Relaxed structures: Fm-3m LiCl(100) on R-3m CuCrO2(1-102)

5 cells of LiCl(100) on 4 of CuCrO2(1-102), with [031] along [13-41]; the film is strained by +4.9% and +4.5% in the plane and −2.8% along its normal. The learned potential PET-MAD placed the film on the substrate, for up to three pairs of terminations. DFT then relaxed up to 6 Å on each side of the interface, with the rest of the substrate held and the rest of the film rigid, and the same atoms of each slab alone.

The interface (40 Cl, 32 Cr, 32 Cu, 40 Li and 64 O atoms), relaxed in r2SCAN+rVV10:
208
Lattice="5.9385 5.962 0 -5.9385 5.962 0 0 0 51.2" pbc="T T F"
O -2.967 3.904 6.631
O 0.002 3.904 6.631
O 2.971 3.904 6.631
O 0.002 9.866 6.631
Cr -1.483 2.896 7.22
Cr 1.486 2.896 7.22
Cu -2.968 5.671 7.201
Cu 0.001 5.671 7.201
Cu 2.971 5.671 7.201
Cr -1.483 8.858 7.22
Cr 1.486 8.858 7.22
Cu 0.001 11.633 7.201
O -0.001 1.534 7.595
O -2.97 7.496 7.595
O -0.001 7.496 7.595
O 2.968 7.496 7.595
O -1.484 3.154 9.137
O 1.485 3.154 9.137
O -1.484 9.116 9.137
O 1.485 9.116 9.137
Cr -0.001 1.928 9.578
Cu -4.453 4.929 9.63
Cu -1.483 4.929 9.63
Cu 1.486 4.929 9.63
Cu 4.455 4.929 9.63
Cr -2.97 7.89 9.578
Cr -0.001 7.89 9.578
Cr 2.968 7.89 9.578
O -4.455 6.702 10.111
O -1.486 6.702 10.111
O 1.484 6.702 10.111
O 4.453 6.702 10.111
O 0 2.414 11.522
O -2.969 8.376 11.522
O 0 8.376 11.522
O 2.969 8.376 11.522
Cu -2.969 4.18 12.037
Cu 0 4.18 12.037
Cu 2.969 4.18 12.037
Cr -4.454 7.161 12.037
Cr -1.485 7.161 12.037
Cr 1.485 7.161 12.037
Cr 4.454 7.161 12.037
Cu 0 10.142 12.037
O -2.969 5.946 12.551
O 0 5.946 12.551
O 2.969 5.946 12.551
O 0 11.908 12.551
O -1.485 1.718 13.954
O 1.485 1.718 13.954
O -1.485 7.68 13.954
O 1.485 7.679 13.954
Cr 0 0.502 14.468
Cu -1.485 3.484 14.468
Cu 1.485 3.483 14.468
Cr -2.969 6.465 14.468
Cr 0 6.465 14.468
Cr 2.969 6.465 14.468
Cu -1.485 9.445 14.468
Cu 1.485 9.445 14.468
O -4.454 5.25 14.983
O -1.485 5.25 14.983
O 1.485 5.25 14.983
O 4.454 5.25 14.983
O 0 1.021 16.386
O -2.969 6.983 16.386
O 0 6.983 16.386
O 2.969 6.983 16.386
Cu 0 2.787 16.9
Cr -4.454 5.768 16.9
Cr -1.485 5.768 16.9
Cr 1.485 5.768 16.9
Cr 4.454 5.768 16.9
Cu -2.969 8.749 16.9
Cu 0 8.749 16.9
Cu 2.969 8.749 16.9
O -2.969 4.553 17.415
O 0 4.553 17.415
O 2.969 4.553 17.415
O 0 10.515 17.415
O -4.454 6.286 18.817
O -1.485 6.286 18.817
O 1.485 6.286 18.817
O 4.454 6.286 18.817
Cu -1.485 2.09 19.332
Cu 1.485 2.09 19.332
Cr -2.969 5.071 19.332
Cr 0 5.071 19.332
Cr 2.969 5.071 19.332
Cu -1.485 8.052 19.332
Cu 1.485 8.052 19.332
Cr 0 11.033 19.332
O -1.486 3.861 19.843
O 1.489 3.857 19.838
O -1.484 9.814 19.861
O 1.48 9.819 19.858
O 2.986 5.543 21.26
O -2.982 5.57 21.255
O 0.008 5.57 21.251
O -0.009 11.505 21.262
Cu -0.005 1.348 21.754
Cr 1.497 4.348 21.761
Cr -1.488 4.376 21.754
Cu -2.974 7.322 21.817
Cu 0.007 7.32 21.821
Cu 2.972 7.308 21.76
Cr -1.477 10.288 21.805
Cr 1.475 10.32 21.79
O -2.974 3.134 22.21
O -0.005 3.138 22.188
O 2.969 3.128 22.326
O 0.011 9.085 22.349
O -4.439 4.807 23.736
O -1.503 4.826 23.701
O 1.466 4.814 23.677
O 4.484 4.784 23.739
Cu 1.489 6.611 24.03
Cu 4.484 6.587 24.017
Cr -2.944 3.486 24.08
Cr -0.005 3.498 24.058
Cu -4.447 6.63 24.099
Cu -1.512 6.64 24.108
Cr 2.951 3.584 24.247
Cr 0.028 9.505 24.274
O -1.474 2.362 24.479
O 1.434 2.422 24.642
O 1.555 8.309 24.711
O -1.498 8.366 24.776
Cl 2.911 4.637 26.528
Li 1.549 7.882 26.591
Li -1.659 8.435 26.707
Cl 0.4 10.13 26.745
Cl -0.282 6.379 27.18
Li -0.193 0.579 27.252
Li 1.018 3.5 27.341
Cl -1.381 2.921 27.353
Cl -3.822 7.245 27.402
Li -2.319 5.254 27.49
Cl 5.482 6.237 29.649
Li -0.113 6.396 29.635
Cl 2.037 7.587 29.597
Li -1.658 2.713 29.711
Cl 1.014 3.985 29.706
Li 3.276 5.037 29.735
Cl -1.469 8.726 29.684
Li 0.781 9.891 29.724
Cl -2.743 5.074 29.779
Li -3.658 7.528 29.753
Li -0.31 0.359 32.166
Cl -1.498 2.744 32.166
Li 0.877 3.936 32.166
Li -2.686 5.129 32.166
Cl 3.252 5.129 32.166
Cl -0.31 6.321 32.166
Cl -3.874 7.514 32.166
Li 2.065 7.514 32.166
Li -1.498 8.706 32.166
Cl 0.877 9.898 32.166
Cl -0.31 0.359 34.637
Li -1.498 2.744 34.637
Cl 0.877 3.936 34.637
Cl -2.686 5.129 34.637
Li 3.252 5.129 34.637
Li -0.31 6.321 34.637
Li -3.874 7.514 34.637
Cl 2.065 7.514 34.637
Cl -1.498 8.706 34.637
Li 0.877 9.898 34.637
Li -0.31 0.359 37.108
Cl -1.498 2.744 37.108
Li 0.877 3.936 37.108
Li -2.686 5.129 37.108
Cl 3.252 5.129 37.108
Cl -0.31 6.321 37.108
Cl -3.874 7.514 37.108
Li 2.065 7.514 37.108
Li -1.498 8.706 37.108
Cl 0.877 9.898 37.108
Cl -0.31 0.359 39.578
Li -1.498 2.744 39.578
Cl 0.877 3.936 39.578
Cl -2.686 5.129 39.578
Li 3.252 5.129 39.578
Li -0.31 6.321 39.578
Li -3.874 7.514 39.578
Cl 2.065 7.514 39.578
Cl -1.498 8.706 39.578
Li 0.877 9.898 39.578
Cl -1.501 2.742 42.023
Cl 3.249 5.127 42.023
Cl -0.314 6.319 42.023
Cl -3.877 7.512 42.023
Cl 0.874 9.896 42.023
Li -0.296 0.371 42.085
Li 0.892 3.949 42.085
Li -2.671 5.141 42.085
Li 2.079 7.526 42.085
Li -1.484 8.718 42.085
Li -1.495 2.752 44.395
Li 3.255 5.137 44.395
Li -0.308 6.33 44.395
Li -3.871 7.522 44.395
Li 0.88 9.907 44.395
Cl -0.31 0.359 44.567
Cl 0.878 3.936 44.567
Cl -2.686 5.128 44.567
Cl 2.065 7.513 44.567
Cl -1.498 8.705 44.567

The strained slab of Fm-3m LiCl(100) alone (40 Cl and 40 Li atoms), relaxed in r2SCAN+rVV10:
80
Lattice="5.9385 5.962 0 -5.9385 5.962 0 0 0 30.72" pbc="T T F"
Cl -1.479 2.754 6.672
Cl 3.262 5.134 6.665
Cl -0.308 6.322 6.669
Cl -3.874 7.505 6.669
Cl 0.885 9.882 6.673
Li -0.396 0.482 6.846
Li -2.787 5.208 6.848
Li -1.583 8.812 6.847
Li 0.752 4.011 6.85
Li 1.93 7.578 6.853
Li 3.225 5.171 9.128
Li -0.348 6.355 9.148
Li -3.896 7.562 9.145
Li 0.839 9.963 9.148
Cl -0.301 0.353 9.21
Li -1.541 2.78 9.156
Cl 0.88 3.939 9.208
Cl -2.683 5.127 9.211
Cl 2.072 7.512 9.211
Cl -1.502 8.703 9.211
Li -0.313 0.366 11.654
Cl -1.501 2.751 11.654
Li 0.874 3.943 11.654
Li -2.689 5.135 11.654
Cl 3.25 5.135 11.654
Cl -0.313 6.328 11.654
Cl -3.877 7.52 11.654
Li 2.062 7.52 11.654
Li -1.501 8.713 11.654
Cl 0.874 9.905 11.654
Cl -0.313 0.366 14.125
Li -1.501 2.751 14.125
Cl 0.874 3.943 14.125
Cl -2.689 5.135 14.125
Li 3.25 5.135 14.125
Li -0.313 6.328 14.125
Li -3.877 7.52 14.125
Cl 2.062 7.52 14.125
Cl -1.501 8.713 14.125
Li 0.874 9.905 14.125
Li -0.313 0.366 16.596
Cl -1.501 2.751 16.596
Li 0.874 3.943 16.596
Li -2.689 5.135 16.596
Cl 3.25 5.135 16.596
Cl -0.313 6.328 16.596
Cl -3.877 7.52 16.596
Li 2.062 7.52 16.596
Li -1.501 8.713 16.596
Cl 0.874 9.905 16.596
Cl -0.313 0.366 19.067
Li -1.501 2.751 19.067
Cl 0.874 3.943 19.067
Cl -2.689 5.135 19.067
Li 3.25 5.135 19.067
Li -0.313 6.328 19.067
Li -3.877 7.52 19.067
Cl 2.062 7.52 19.067
Cl -1.501 8.713 19.067
Li 0.874 9.905 19.067
Cl -1.504 2.749 21.511
Cl 3.247 5.134 21.511
Cl -0.317 6.326 21.511
Cl -3.88 7.519 21.511
Cl 0.871 9.903 21.511
Li -0.299 0.378 21.573
Li 0.889 3.955 21.573
Li -2.674 5.148 21.573
Li 2.077 7.532 21.573
Li -1.487 8.725 21.573
Li -1.498 2.759 23.883
Li 3.252 5.144 23.883
Li -0.311 6.336 23.883
Li -3.874 7.529 23.883
Li 0.877 9.914 23.883
Cl -0.313 0.365 24.055
Cl 0.875 3.943 24.055
Cl -2.688 5.135 24.055
Cl 2.062 7.52 24.055
Cl -1.501 8.712 24.055
